Relaxed point defects in YOF (P4/nmm)

Each is one defect in a periodic cell, named by the atoms that it adds and removes. Nearby atoms may have rearranged, and its site needn't be the most stable one. Unless it was free, the lattice is the bulk crystal's, which may come from another functional.

N in place of one O atom (F20NO19Y20, charge +3, atomic moments summing to 1.6 μB), loosely relaxed in r2SCAN:
60
Lattice="3.8333 7.6667 -5.4504 3.8333 7.6667 5.4504 7.6667 -3.8333 -5.4504" pbc="T T T"
F 12.491 6.701 -8.216
F 10.535 4.826 -8.141
Y 6.77 6.6 -6.665
Y 10.556 2.943 -6.609
Y 10.511 6.778 -6.602
O 8.695 -1.035 -5.525
O 8.671 2.817 -5.459
O 6.757 4.763 -5.49
O 10.529 4.857 -5.459
O 12.454 6.809 -5.514
O 6.714 0.884 -5.402
O 4.944 6.83 -5.436
O 8.592 6.765 -5.363
O 10.464 8.777 -5.402
Y 12.492 8.724 -4.392
Y 4.764 0.922 -4.306
Y 8.674 0.903 -4.318
Y 8.654 4.742 -4.298
Y 4.866 4.834 -4.322
Y 4.689 8.643 -4.179
Y 8.889 8.403 -3.941
F 8.715 10.513 -2.859
F 8.653 2.858 -2.777
F 6.777 4.824 -2.754
F 2.779 4.944 -2.82
F 12.378 6.776 -2.839
F 6.788 8.518 -2.8
F 12.397 10.592 -2.77
F 4.79 -0.917 -2.686
F 6.718 0.975 -2.712
F 2.85 1.061 -2.693
F 10.608 4.762 -2.692
F 4.769 6.704 -2.699
F 10.536 12.52 -2.74
F 8.735 6.597 -2.638
F 10.649 8.58 -2.623
F 4.767 3.049 -2.544
Y 2.653 3.15 -1.519
Y 6.852 2.869 -1.316
Y 10.638 2.928 -1.16
Y 6.736 10.58 -1.16
Y 10.511 6.633 -1.072
Y 6.639 6.679 -1.135
Y 10.576 10.486 -1.12
O 8.663 2.918 -0.112
O 2.984 4.737 -0.081
N 3.07 1.15 -0.009
O 3.957 2.075 0.019
O 6.502 4.606 -0.014
O 8.528 6.641 0.029
O 6.694 8.65 -0.041
O 8.653 10.534 0.032
O 6.798 12.517 -0.029
O 10.531 4.776 0.099
O 4.773 6.758 0.052
Y 4.784 8.71 1.116
Y 8.543 4.741 1.157
Y 4.749 4.938 1.253
F 2.895 4.793 2.696
F 4.833 6.705 2.741

N in place of one O atom (F20NO19Y20, atomic moments summing to 0.8 μB), loosely relaxed in r2SCAN:
60
Lattice="3.8333 7.6667 -5.4504 3.8333 7.6667 5.4504 7.6667 -3.8333 -5.4504" pbc="T T T"
F 8.629 2.875 -8.167
F 10.528 4.786 -8.162
F 12.441 6.709 -8.173
Y 10.527 2.896 -6.599
Y 6.657 6.68 -6.647
Y 10.513 6.733 -6.6
O 8.688 -1.017 -5.455
O 6.704 4.782 -5.464
O 4.759 6.675 -5.458
O 12.445 6.708 -5.462
O 8.563 6.77 -5.453
O 6.743 0.928 -5.446
O 8.625 2.876 -5.431
O 10.508 4.824 -5.445
O 10.547 8.635 -5.444
O 12.459 10.543 -5.445
Y 4.796 0.945 -4.307
Y 8.648 0.933 -4.301
Y 4.785 4.775 -4.312
Y 8.603 4.819 -4.301
Y 4.764 8.573 -4.259
Y 12.462 8.622 -4.297
Y 8.654 8.681 -4.259
F 4.785 -0.97 -2.738
F 6.701 0.959 -2.718
F 4.804 2.881 -2.734
F 8.622 2.878 -2.725
F 2.888 4.811 -2.744
F 6.711 4.801 -2.736
F 10.553 4.786 -2.718
F 4.794 6.705 -2.729
F 8.65 6.707 -2.722
F 12.458 6.728 -2.739
F 6.71 8.623 -2.678
F 10.551 8.641 -2.712
F 8.616 10.551 -2.729
F 10.533 12.435 -2.743
Y 2.927 2.906 -1.197
Y 6.724 2.886 -1.155
Y 10.527 2.866 -1.155
Y 6.716 6.724 -1.158
Y 6.702 10.528 -1.159
Y 10.57 6.686 -1.15
Y 10.557 10.523 -1.148
N 2.875 0.959 -0.005
O 4.824 2.91 -0.007
O 2.88 4.804 -0.014
O 6.72 4.813 -0.01
O 10.537 4.785 0.006
O 4.782 6.73 -0.009
O 8.638 6.711 -0.011
O 6.709 8.627 0.001
O 8.636 10.523 -0.009
O 6.697 12.438 -0.01
Y 4.799 4.811 1.139
Y 4.788 8.641 1.144
Y 8.622 4.798 1.153
F 2.869 4.792 2.714
F 4.787 6.702 2.716
F 6.707 8.631 2.664

N in place of one O atom (F20NO19Y20, charge +2, atomic moments summing to 0.8 μB), loosely relaxed in r2SCAN:
60
Lattice="3.8333 7.6667 -5.4504 3.8333 7.6667 5.4504 7.6667 -3.8333 -5.4504" pbc="T T T"
F 10.557 4.818 -8.169
F 12.497 6.709 -8.199
Y 10.555 2.906 -6.618
Y 6.799 6.672 -6.636
Y 10.543 6.742 -6.605
O 8.626 -0.977 -5.49
O 8.648 2.834 -5.472
O 6.741 4.786 -5.487
O 10.553 4.815 -5.468
O 12.475 6.78 -5.487
O 6.682 0.917 -5.423
O 8.645 6.701 -5.394
O 4.954 6.852 -5.442
O 10.503 8.717 -5.424
Y 12.486 8.697 -4.359
Y 4.756 0.942 -4.3
Y 8.642 0.934 -4.318
Y 8.655 4.737 -4.305
Y 4.857 4.833 -4.316
Y 4.752 8.681 -4.229
Y 8.788 8.425 -4.044
F 8.618 2.858 -2.762
F 2.787 4.879 -2.795
F 12.366 6.727 -2.797
F 8.701 10.558 -2.79
F 12.408 10.583 -2.77
F 4.816 -0.909 -2.691
F 6.734 0.959 -2.725
F 6.76 4.808 -2.744
F 10.563 4.75 -2.709
F 8.681 6.615 -2.652
F 4.771 6.688 -2.706
F 6.749 8.552 -2.73
F 10.601 8.592 -2.655
F 10.56 12.555 -2.733
F 4.785 2.988 -2.629
Y 2.674 3.039 -1.414
Y 6.81 2.837 -1.281
Y 6.74 10.568 -1.157
Y 10.629 2.929 -1.15
Y 6.644 6.668 -1.137
Y 10.492 6.664 -1.098
Y 10.549 10.512 -1.141
O 8.654 2.904 -0.095
O 2.94 4.764 -0.056
N 3.192 1.264 -0.016
O 4.154 2.267 0.022
O 6.508 4.595 -0.003
O 8.528 6.641 0.033
O 4.782 6.728 0.046
O 6.697 8.636 -0.037
O 8.639 10.546 0.027
O 6.79 12.525 -0.02
O 10.54 4.788 0.075
Y 4.791 8.677 1.127
Y 8.563 4.741 1.157
Y 4.728 4.892 1.243
F 2.871 4.809 2.71
F 4.807 6.69 2.734
F 6.679 8.674 2.695

N in place of one O atom (F48NO47Y48, charge -1), relaxed in r2SCAN:
144
Lattice="0 -7.6667 -10.9007 7.6667 11.5 0 7.6667 -11.5 0" pbc="T T T"
O 6.69 -14.36 -10.896
O 10.542 -14.377 -10.885
O 2.875 -10.542 -10.878
O 8.632 -8.631 -10.899
O 12.45 -8.631 -10.898
N 2.875 -6.71 -10.897
O 8.633 -4.787 -10.892
O 12.451 -4.787 -10.892
O 6.728 -2.86 -10.897
O 10.542 -2.868 -10.894
Y 8.624 -14.382 -9.751
Y 8.63 -10.551 -9.755
Y 12.453 -10.551 -9.755
Y 1.004 -6.709 -9.775
Y 4.746 -6.709 -9.775
Y 8.617 -6.71 -9.753
Y 12.467 -6.71 -9.753
Y 4.794 -2.882 -9.751
Y 4.796 -10.536 -9.75
Y 8.628 -2.868 -9.747
Y 12.457 -2.868 -9.747
Y 8.62 0.964 -9.75
F 6.703 -14.376 -8.169
F 4.795 -12.462 -8.167
F 8.622 -12.459 -8.176
F 10.541 -10.555 -8.194
F 6.716 -10.546 -8.175
F 4.798 -8.634 -8.163
F 8.638 -8.639 -8.179
F 12.445 -8.64 -8.179
F 6.759 -6.709 -8.151
F 10.542 -6.708 -8.178
F 14.323 -6.709 -8.151
F 0.953 -4.789 -8.163
F 4.797 -4.787 -8.163
F 8.639 -4.779 -8.171
F 12.445 -4.779 -8.171
F 2.874 -2.875 -8.165
F 6.715 -2.875 -8.17
F 10.542 -2.863 -8.17
F 4.794 -0.959 -8.175
F 8.622 -0.962 -8.167
F 6.702 0.955 -8.175
F 10.541 0.953 -8.157
F 8.619 2.869 -8.163
F 2.877 -6.711 -8.087
Y 6.709 -12.461 -6.604
Y 2.875 -8.617 -6.596
Y 6.708 -8.62 -6.607
Y 10.542 -8.624 -6.617
Y 2.875 -4.802 -6.597
Y 6.707 -4.798 -6.603
Y 10.542 -4.793 -6.606
Y 14.376 -4.798 -6.603
Y 2.875 -0.966 -6.612
Y 6.707 -0.961 -6.604
Y 10.542 -0.955 -6.6
Y 6.708 2.88 -6.607
O 8.626 -12.462 -5.455
O 6.708 -10.542 -5.457
O 10.542 -10.543 -5.486
O 8.628 -8.623 -5.458
O 10.542 -6.71 -5.46
O 8.627 -4.794 -5.45
O 12.457 -4.794 -5.45
O 2.875 -2.876 -5.451
O 10.542 -2.876 -5.452
O 4.79 -0.962 -5.456
O 6.708 0.958 -5.457
O 4.789 2.877 -5.458
O 4.795 -8.623 -5.444
O 2.875 -6.71 -5.413
O 6.709 -6.709 -5.439
O 0.956 -4.795 -5.443
O 4.794 -4.795 -5.443
O 6.709 -2.877 -5.449
O 14.374 -2.877 -5.449
O 8.624 -0.96 -5.449
O 12.459 -0.96 -5.449
O 10.542 0.957 -5.442
O 8.622 2.877 -5.444
O 6.708 4.791 -5.439
Y 8.633 -10.541 -4.305
Y 4.794 -6.707 -4.285
Y 8.632 -6.713 -4.294
Y 12.453 -6.713 -4.294
Y 0.962 -2.874 -4.293
Y 4.787 -2.874 -4.293
Y 8.625 -2.88 -4.297
Y 12.458 -2.88 -4.297
Y 4.783 0.959 -4.305
Y 8.621 0.958 -4.297
Y 12.462 0.958 -4.297
Y 8.622 4.793 -4.284
F 2.875 0.961 -2.81
F 6.696 -10.543 -2.739
F 4.782 -8.623 -2.723
F 8.614 -8.626 -2.738
F 6.708 -6.709 -2.723
F 10.542 -6.67 -2.749
F 4.804 -4.797 -2.721
F 8.614 -4.788 -2.729
F 12.468 -4.789 -2.729
F 2.875 -2.917 -2.742
F 6.711 -2.875 -2.73
F 10.542 -2.885 -2.734
F 14.372 -2.876 -2.73
F 0.948 -0.958 -2.737
F 4.8 -0.958 -2.738
F 8.637 -0.964 -2.73
F 12.446 -0.964 -2.73
F 6.721 0.956 -2.74
F 10.542 0.96 -2.724
F 4.803 2.874 -2.738
F 8.634 2.878 -2.722
F 6.709 4.791 -2.723
F 10.542 4.799 -2.708
F 8.613 6.704 -2.721
Y 10.542 -4.814 -1.151
Y 10.542 -0.962 -1.152
Y 6.707 -8.623 -1.147
Y 2.875 -4.773 -1.143
Y 6.708 -4.794 -1.149
Y 6.709 -0.961 -1.15
Y 14.374 -0.961 -1.15
Y 2.875 -0.911 -1.124
Y 2.876 2.822 -1.125
Y 6.71 2.876 -1.147
Y 10.542 2.879 -1.144
Y 6.709 6.707 -1.149
O 8.58 -8.587 -0.002
O 4.789 -4.786 0.001
O 8.629 -4.801 -0.006
O 6.728 -2.892 -0.001
O 10.542 -2.884 -0.013
O 0.912 -0.999 -0.001
O 4.838 -0.998 -0.001
O 6.724 0.957 -0.016
O 10.542 0.957 -0.003
O 14.36 0.957 -0.017
O 4.837 2.913 -0.002
O 4.788 6.699 -0.006
O 8.628 6.714 0
O 6.688 8.608 -0.001

N in place of one O atom (F48NO47Y48, charge +1), relaxed in r2SCAN:
144
Lattice="0 -7.6667 -10.9007 7.6667 11.5 0 7.6667 -11.5 0" pbc="T T T"
O 6.7 -14.345 -10.885
O 6.736 -10.559 -10.894
O 10.578 -10.53 -10.893
O 8.649 -8.629 -10.899
O 1.473 -8.115 -10.896
O 6.691 -6.736 -10.886
O 10.542 -6.707 -10.895
O 14.394 -6.713 -10.852
O 12.467 -4.789 -10.896
O 10.533 -2.894 -10.888
O 8.607 -0.987 -10.856
O 4.875 -0.894 -10.889
O 8.602 -16.214 -10.842
Y 4.814 -10.562 -9.756
Y 12.508 -10.5 -9.75
Y 4.776 -2.899 -9.753
Y 8.635 -14.298 -9.735
Y 8.655 -10.535 -9.743
Y 4.747 -6.812 -9.739
Y 8.613 -6.714 -9.746
Y 12.434 -6.695 -9.737
Y 8.602 -2.92 -9.747
Y 12.452 -2.866 -9.733
Y 8.71 0.909 -9.684
Y 0.855 -6.503 -9.555
F 6.699 -14.336 -8.16
F 4.776 -12.451 -8.173
F 8.637 -12.422 -8.17
F 6.694 -10.531 -8.173
F 10.591 -10.523 -8.193
F 4.756 -8.632 -8.197
F 8.634 -8.63 -8.17
F 12.491 -8.608 -8.196
F 6.683 -6.742 -8.175
F 10.551 -6.71 -8.177
F 4.809 -4.78 -8.188
F 8.617 -4.821 -8.186
F 12.444 -4.761 -8.165
F 2.872 -2.869 -8.187
F 6.742 -2.864 -8.191
F 10.511 -2.871 -8.171
F 4.791 -0.984 -8.192
F 8.655 -0.91 -8.179
F 6.704 0.927 -8.188
F 10.555 0.977 -8.186
F 8.561 2.886 -8.229
F 2.842 -6.654 -8.114
F 14.324 -6.644 -8.116
F 0.933 -4.693 -8.106
Y 6.711 -12.451 -6.588
Y 2.88 -8.609 -6.593
Y 6.725 -8.625 -6.597
Y 10.55 -8.618 -6.608
Y 2.888 -4.788 -6.576
Y 6.718 -4.809 -6.619
Y 10.55 -4.79 -6.598
Y 14.356 -4.77 -6.555
Y 2.894 -0.959 -6.613
Y 6.717 -0.96 -6.618
Y 10.551 -0.963 -6.592
Y 6.709 2.882 -6.598
O 10.552 -10.541 -5.478
O 4.799 -8.62 -5.464
O 10.553 -6.706 -5.451
O 4.809 -4.802 -5.459
O 8.634 -4.796 -5.458
O 2.889 -2.871 -5.456
O 6.729 -2.885 -5.476
O 4.81 -0.96 -5.47
O 8.631 -0.96 -5.451
O 6.723 0.964 -5.466
O 10.547 0.968 -5.457
O 4.797 2.878 -5.459
O 8.63 2.884 -5.465
O 8.637 -12.458 -5.439
O 6.722 -10.537 -5.439
O 8.641 -8.624 -5.442
O 2.885 -6.708 -5.417
O 6.723 -6.712 -5.445
O 0.959 -4.793 -5.423
O 12.454 -4.783 -5.423
O 10.552 -2.873 -5.445
O 14.379 -2.861 -5.426
O 12.461 -0.952 -5.438
O 6.706 4.792 -5.427
Y 8.649 -10.539 -4.308
Y 4.809 -6.711 -4.291
Y 8.64 -6.699 -4.297
Y 12.458 -6.714 -4.28
Y 0.966 -2.878 -4.298
Y 4.83 -2.894 -4.335
Y 8.635 -2.881 -4.307
Y 12.461 -2.869 -4.279
Y 4.809 0.965 -4.328
Y 8.631 0.961 -4.309
Y 12.462 0.974 -4.306
Y 8.623 4.787 -4.282
F 2.943 -2.941 -2.777
F 4.889 -0.992 -2.788
F 2.939 0.926 -2.788
F 6.734 -10.524 -2.711
F 8.628 -8.666 -2.701
F 4.805 -8.62 -2.723
F 10.522 -6.752 -2.723
F 6.749 -6.727 -2.712
F 4.823 -4.826 -2.726
F 8.663 -4.786 -2.727
F 12.444 -4.812 -2.708
F 6.738 -2.898 -2.734
F 14.345 -2.89 -2.702
F 10.575 -2.849 -2.72
F 0.978 -1.024 -2.672
F 8.647 -0.961 -2.726
F 12.516 -0.924 -2.712
F 6.719 0.948 -2.728
F 10.558 0.957 -2.729
F 4.809 2.881 -2.727
F 8.615 2.863 -2.73
F 6.731 4.825 -2.707
F 10.537 4.783 -2.706
F 8.643 6.733 -2.692
Y 3.07 -1.078 -1.344
Y 2.871 -4.837 -1.153
Y 6.723 -4.788 -1.161
Y 10.581 -4.774 -1.153
Y 6.77 -0.977 -1.165
Y 10.553 -0.954 -1.156
Y 14.355 -0.864 -1.206
Y 2.788 2.843 -1.164
Y 6.664 2.826 -1.151
Y 10.533 2.866 -1.155
Y 6.702 -8.592 -1.136
Y 6.743 6.718 -1.149
O 4.844 -1.014 -0.056
O 10.571 -6.688 -0.019
O 4.78 -4.784 -0.007
O 8.655 -4.772 -0.013
O 2.841 -2.882 -0.045
O 12.482 -0.94 -0.031
N 2.604 0.689 -0.006
O 4.658 2.736 0.001
O 8.607 2.856 -0.016
O 6.657 4.736 -0.016
O 6.91 8.816 -0.002

Sn in place of one Y atom (F20O20SnY19, charge +1), loosely relaxed in r2SCAN:
60
Lattice="3.8333 7.6667 -5.4504 3.8333 7.6667 5.4504 7.6667 -3.8333 -5.4504" pbc="T T T"
F 12.463 6.147 -8.31
F 10.087 4.807 -7.98
Y 10.516 2.929 -6.618
Y 6.737 6.7 -6.627
Y 10.523 6.679 -6.601
O 8.625 -1.019 -5.466
O 6.716 0.944 -5.486
O 8.611 2.879 -5.471
O 6.701 4.803 -5.487
O 8.606 6.748 -5.457
O 12.469 6.684 -5.522
O 4.791 6.767 -5.469
O 10.565 8.636 -5.461
O 10.519 4.803 -5.353
O 6.646 8.636 -5.28
Sn 4.791 8.623 -4.517
Y 12.468 8.614 -4.353
Y 4.831 0.945 -4.309
Y 8.619 0.982 -4.343
Y 4.799 4.77 -4.343
Y 8.587 4.804 -4.308
Y 8.666 8.64 -4.274
F 4.774 7.266 -2.862
F 8.672 10.738 -2.75
F 4.725 -0.743 -2.706
F 6.915 0.845 -2.729
F 4.838 2.733 -2.748
F 8.581 3.015 -2.747
F 3.127 4.869 -2.702
F 6.504 4.904 -2.731
F 8.686 6.496 -2.707
F 12.497 6.891 -2.743
F 10.397 8.588 -2.714
F 12.41 10.344 -2.749
F 10.684 12.494 -2.716
F 10.732 4.772 -2.59
F 7.156 8.61 -2.53
Y 10.517 2.84 -1.18
Y 2.901 2.909 -1.179
Y 6.708 2.873 -1.171
Y 6.73 6.735 -1.152
Y 10.512 6.716 -1.179
Y 6.735 10.483 -1.165
Y 10.543 10.54 -1.195
O 4.783 6.73 -0.074
O 4.775 2.842 -0.039
O 8.642 2.904 -0.039
O 2.858 4.794 -0.022
O 6.686 4.778 -0.012
O 8.644 6.667 -0.005
O 8.639 10.538 -0.021
O 6.726 12.454 -0.022
O 6.732 8.61 0.099
O 10.605 4.78 0.168
Y 4.783 4.801 1.094
Y 8.585 4.774 1.173
Y 4.791 8.623 1.159
F 4.748 6.527 2.701
F 2.62 4.711 2.75
F 6.511 8.645 2.864

Sn in place of one Y atom (F20O20SnY19, charge -1), relaxed in r2SCAN:
60
Lattice="3.8333 7.6667 -5.4504 3.8333 7.6667 5.4504 7.6667 -3.8333 -5.4504" pbc="T T T"
F 10.142 4.782 -8.029
F 12.45 7.108 -8.029
Y 10.555 2.883 -6.617
Y 6.727 6.706 -6.632
Y 10.549 6.695 -6.617
O 8.626 -0.948 -5.495
O 6.709 0.961 -5.481
O 8.63 2.879 -5.489
O 6.708 4.789 -5.481
O 4.792 6.698 -5.496
O 8.632 6.698 -5.458
O 10.547 8.62 -5.489
O 10.56 4.793 -5.438
O 12.459 6.69 -5.438
Sn 4.791 8.625 -4.392
Y 4.782 0.973 -4.317
Y 8.623 0.965 -4.327
Y 4.793 4.785 -4.327
Y 8.635 4.777 -4.319
Y 8.631 8.627 -4.328
Y 12.445 8.615 -4.318
F 6.603 1.069 -2.77
F 8.672 2.793 -2.75
F 4.746 2.956 -2.752
F 6.815 4.679 -2.771
F 10.46 8.578 -2.751
F 12.348 10.434 -2.771
F 8.738 10.647 -2.771
F 10.624 12.505 -2.751
F 4.736 -0.822 -2.74
F 2.74 4.735 -2.74
F 10.563 4.696 -2.743
F 8.682 6.571 -2.739
F 12.364 6.688 -2.743
F 4.801 6.31 -2.58
F 7.108 8.632 -2.579
Y 2.878 2.893 -1.182
Y 6.708 2.875 -1.188
Y 10.539 2.856 -1.182
Y 6.7 6.721 -1.166
Y 10.524 6.711 -1.182
Y 6.695 10.533 -1.166
Y 10.543 10.541 -1.188
O 2.885 0.958 -0.045
O 4.794 2.874 -0.03
O 8.623 2.876 -0.03
O 2.885 4.798 -0.008
O 6.705 4.796 -0.039
O 10.532 4.792 -0.046
O 4.79 6.726 0.012
O 8.619 6.718 -0.009
O 6.691 8.623 0.013
O 8.621 10.537 -0.039
O 6.699 12.451 -0.009
Y 4.807 4.802 1.132
Y 8.619 4.79 1.124
Y 4.792 8.625 1.171
F 3.012 4.847 2.71
F 4.887 6.727 2.707
F 6.688 8.72 2.709

Sn in place of one Y atom (F20O20SnY19, atomic moments summing to 0.8 μB), loosely relaxed in r2SCAN:
60
Lattice="3.8333 7.6667 -5.4504 3.8333 7.6667 5.4504 7.6667 -3.8333 -5.4504" pbc="T T T"
F 10.316 4.786 -8.081
F 12.449 6.932 -8.087
Y 10.546 2.903 -6.604
Y 6.747 6.689 -6.636
Y 10.563 6.708 -6.602
O 8.626 -0.98 -5.456
O 6.722 0.95 -5.464
O 8.622 2.891 -5.453
O 6.693 4.808 -5.465
O 4.792 6.739 -5.453
O 8.622 6.724 -5.456
O 10.556 8.632 -5.452
O 10.55 4.809 -5.422
O 12.473 6.703 -5.425
Sn 4.792 8.63 -4.566
Y 4.79 0.96 -4.298
Y 8.623 0.971 -4.289
Y 4.793 4.787 -4.287
Y 8.625 4.799 -4.299
Y 8.634 8.632 -4.291
Y 12.465 8.629 -4.302
F 4.759 -0.88 -2.732
F 2.871 1.02 -2.71
F 6.642 1.033 -2.74
F 8.65 2.818 -2.73
F 4.769 2.937 -2.729
F 2.81 4.75 -2.742
F 6.775 4.724 -2.742
F 10.545 4.732 -2.709
F 8.66 6.636 -2.732
F 12.393 6.718 -2.711
F 10.468 8.609 -2.725
F 12.395 10.466 -2.743
F 8.686 10.625 -2.739
F 10.613 12.484 -2.728
F 4.799 6.488 -2.628
F 6.934 8.634 -2.632
Y 10.519 2.844 -1.187
Y 2.899 2.918 -1.189
Y 6.707 2.879 -1.161
Y 6.684 6.716 -1.152
Y 10.505 6.736 -1.186
Y 6.706 10.521 -1.153
Y 10.543 10.545 -1.161
O 2.847 0.963 -0.005
O 4.778 2.863 -0.015
O 8.638 2.894 -0.018
O 2.864 4.794 -0.01
O 6.696 4.793 -0.001
O 10.57 4.797 -0.004
O 4.777 6.724 0.031
O 8.627 6.701 -0.005
O 6.7 8.615 0.027
O 8.63 10.534 -0.002
O 6.722 12.465 -0.013
Y 4.788 4.796 1.148
Y 8.616 4.792 1.159
Y 4.793 8.632 1.185
F 2.938 4.834 2.71
F 4.852 6.702 2.743

Sn in place of one Y atom (F20O20SnY19, charge -2, atomic moments summing to 0.6 μB), loosely relaxed in r2SCAN:
60
Lattice="3.8333 7.6667 -5.4504 3.8333 7.6667 5.4504 7.6667 -3.8333 -5.4504" pbc="T T T"
F 9.929 4.652 -7.967
F 12.316 7.319 -7.968
Y 10.696 2.927 -6.578
Y 10.595 6.553 -6.577
Y 6.731 6.756 -6.597
O 6.715 0.964 -5.567
O 8.652 2.875 -5.594
O 6.703 4.783 -5.568
O 10.544 8.597 -5.593
O 8.589 -0.954 -5.413
O 4.829 6.703 -5.415
O 8.626 6.676 -5.426
O 6.715 8.661 -5.415
O 10.535 4.758 -5.297
O 12.426 6.714 -5.298
Y 8.613 1.014 -4.371
Y 4.807 4.736 -4.373
Y 8.682 8.639 -4.372
Y 4.823 1.009 -4.327
Y 8.594 4.739 -4.326
Sn 4.793 8.625 -4.281
Y 12.408 8.655 -4.327
F 6.669 1.478 -2.989
F 6.746 4.279 -2.986
F 11.941 10.502 -2.989
F 9.138 10.583 -2.986
F 9.008 2.789 -2.865
F 4.407 2.962 -2.867
F 10.454 8.243 -2.864
F 10.631 12.842 -2.866
F 5.019 -0.644 -2.679
F 2.563 5.017 -2.682
F 8.404 6.394 -2.679
F 2.832 0.881 -2.648
F 10.586 4.865 -2.646
F 12.534 6.668 -2.647
F 4.93 6.101 -2.519
F 7.319 8.762 -2.518
Y 6.71 2.875 -1.208
Y 10.542 10.54 -1.209
Y 2.827 2.896 -1.146
Y 10.591 2.854 -1.147
Y 10.521 6.659 -1.146
Y 6.657 6.861 -1.127
Y 6.555 10.488 -1.128
O 4.8 2.869 -0.118
O 8.619 2.881 -0.118
O 6.708 4.819 -0.143
O 8.599 10.54 -0.143
O 2.907 4.793 0.021
O 10.538 4.754 0.038
O 8.625 6.739 0.023
O 6.678 12.457 0.021
O 4.826 6.702 0.151
O 6.716 8.658 0.151
Y 4.843 4.762 1.124
Y 8.569 4.777 1.078
Y 4.793 8.625 1.24
F 3.181 4.565 2.765
F 4.716 6.745 2.8

Sn in place of one Y atom (F20O20SnY19, charge -3), loosely relaxed in r2SCAN:
60
Lattice="3.8333 7.6667 -5.4504 3.8333 7.6667 5.4504 7.6667 -3.8333 -5.4504" pbc="T T T"
Sn 11.846 5.467 -9.36
F 12.899 7.643 -7.939
F 9.748 4.504 -7.841
Y 10.502 6.604 -6.671
Y 10.558 2.788 -6.535
Y 6.683 6.68 -6.532
O 6.636 0.957 -5.653
O 8.632 -0.934 -5.551
O 4.769 6.55 -5.578
O 10.511 8.586 -5.645
O 8.59 2.844 -5.513
O 12.426 6.65 -5.537
O 6.733 4.743 -5.391
O 10.577 4.737 -5.403
O 8.667 6.61 -5.413
O 12.408 10.544 -5.431
Y 8.451 0.964 -4.366
Y 8.602 8.606 -4.398
Y 8.667 4.713 -4.291
Y 4.784 4.822 -4.301
Y 12.333 8.556 -4.334
F 6.551 1.396 -2.93
F 10.363 8.351 -2.895
F 8.769 2.785 -2.756
F 12.269 6.667 -2.808
F 12.034 10.265 -2.821
F 4.558 -0.763 -2.716
F 10.69 4.566 -2.686
F 6.858 4.697 -2.729
F 8.725 6.373 -2.685
F 7.153 8.479 -2.653
F 8.72 10.505 -2.72
F 10.576 12.437 -2.703
F 4.758 3.248 -2.565
F 2.561 4.799 -2.581
F 4.746 6.275 -2.555
Y 6.691 2.916 -1.172
Y 6.673 6.708 -1.231
Y 10.503 6.659 -1.203
Y 10.495 10.586 -1.183
Y 10.526 2.834 -1.054
Y 2.918 2.904 -1.122
Y 6.753 10.551 -1.132
O 3.07 0.963 -0.264
O 8.569 6.702 -0.059
O 6.695 8.601 -0.079
O 6.707 4.827 -0.023
O 10.488 4.763 0.029
O 4.797 6.703 0.003
O 4.844 2.927 0.066
O 8.614 10.545 0.05
O 6.628 12.398 0.143
O 2.87 4.795 0.198
Y 8.567 4.838 1.15
Y 4.835 8.642 1.141
Y 8.613 8.571 1.086
Y 4.855 4.833 1.196
F 6.794 9.146 2.479
F 5.324 6.919 2.565
F 3.588 5.011 3.026

V in place of one Y atom (F20O20VY19, charge +2), loosely relaxed in r2SCAN:
60
Lattice="3.8333 7.6667 -5.4504 3.8333 7.6667 5.4504 7.6667 -3.8333 -5.4504" pbc="T T T"
F 12.441 6.652 -8.25
F 10.356 4.781 -8.109
Y 6.761 6.685 -6.679
Y 10.514 2.931 -6.609
Y 10.587 6.719 -6.619
O 8.625 -1.188 -5.457
O 6.773 0.887 -5.468
O 6.64 4.864 -5.467
O 12.514 6.718 -5.465
O 8.587 6.796 -5.482
O 8.596 2.915 -5.412
O 10.531 4.845 -5.407
O 4.798 6.96 -5.418
O 6.497 8.64 -5.365
O 10.593 8.649 -5.417
V 4.799 8.648 -4.765
Y 4.818 0.907 -4.305
Y 8.598 4.842 -4.303
Y 12.514 8.641 -4.315
Y 8.613 0.992 -4.244
Y 4.805 4.759 -4.239
Y 8.676 8.633 -4.24
F 4.747 -0.909 -2.747
F 2.869 0.991 -2.654
F 6.692 0.973 -2.722
F 8.635 2.826 -2.717
F 4.793 2.918 -2.721
F 2.884 4.767 -2.744
F 6.74 4.766 -2.72
F 4.792 6.694 -2.743
F 8.664 6.665 -2.748
F 12.431 6.748 -2.702
F 6.861 8.621 -2.679
F 10.46 8.608 -2.708
F 12.404 10.454 -2.725
F 8.672 10.616 -2.726
F 10.618 12.475 -2.705
F 10.543 4.761 -2.646
Y 10.51 2.828 -1.227
Y 2.916 2.931 -1.239
Y 6.655 6.691 -1.162
Y 10.483 6.736 -1.236
Y 6.74 10.482 -1.169
Y 6.712 2.874 -1.138
Y 10.544 10.542 -1.14
O 4.728 2.808 -0.02
O 8.694 2.946 -0.016
O 2.785 4.75 -0.027
O 6.657 4.765 0.037
O 8.662 6.619 -0.031
O 4.737 6.702 0.011
O 6.722 8.573 0.034
O 8.652 10.501 0.034
O 6.804 12.503 -0.029
O 10.762 4.798 0.101
Y 4.736 4.774 1.14
Y 8.573 4.785 1.216
Y 4.794 8.63 1.159
F 2.853 4.798 2.714
F 4.811 6.664 2.772
